Relaxed surfaces of Sn2O3 (R-3)

Miller indices refer to the conventional cell with roughly a = 5.4 Å, c = 18.7 Å. A slab's termination, or an adsorbate's site, needn't be the most stable one. Unless it was free, the lattice is the bulk crystal's, which may come from another functional.

A (0001) slab (12 O and 8 Sn atoms), relaxed in r2SCAN+rVV10:
20
Lattice="5.3803 0 0 -2.6901 4.6594 0 0 0 25.5352" pbc="T T F"
Sn 0 0 7.196
O -0.934 1.62 8.266
O 1.754 3.041 8.266
O -0.821 4.658 8.266
Sn 2.69 1.553 9.365
Sn 0 3.106 9.369
O 3.511 0.002 10.467
O 0.937 1.618 10.467
O 3.623 3.039 10.467
Sn 0 0 11.539
Sn 0 3.106 13.997
O 1.758 0.067 15.068
O 4.444 1.489 15.068
O 1.869 3.104 15.068
Sn 0 0 16.166
Sn 2.69 1.553 16.17
O 3.626 0.065 17.269
O 0.934 1.487 17.269
O 3.511 3.107 17.269
Sn 0 3.106 18.34

A (0001) slab (18 O and 12 Sn atoms), relaxed in r2SCAN+rVV10 with the first 10 atoms held:
30
Lattice="5.3803 0 0 -2.6901 4.6594 0 0 0 32.3678" pbc="T T F"
Sn 0 3.106 13.973
O 1.752 0.077 15.054
O 4.438 1.479 15.054
O 1.881 3.104 15.054
Sn 0 0 16.183
Sn 2.69 1.553 16.185
O 3.633 0.075 17.313
O 0.938 1.476 17.313
O 3.499 3.109 17.313
Sn 0 3.106 18.395
Sn 0 0 7.196
O -0.934 1.62 8.266
O 1.754 3.041 8.266
O -0.821 4.658 8.266
Sn 2.69 1.553 9.365
Sn 0 3.106 9.369
O 3.511 0.002 10.467
O 0.937 1.618 10.467
O 3.623 3.039 10.467
Sn 0 0 11.539
Sn 2.69 1.553 20.829
O -0.821 1.551 21.901
O 1.758 3.173 21.901
O -0.937 4.595 21.901
Sn 0 0 23.002
Sn 0 3.106 22.999
O 0.821 1.554 24.102
O -1.754 3.172 24.102
O 0.934 4.593 24.102
Sn 2.69 1.553 25.172
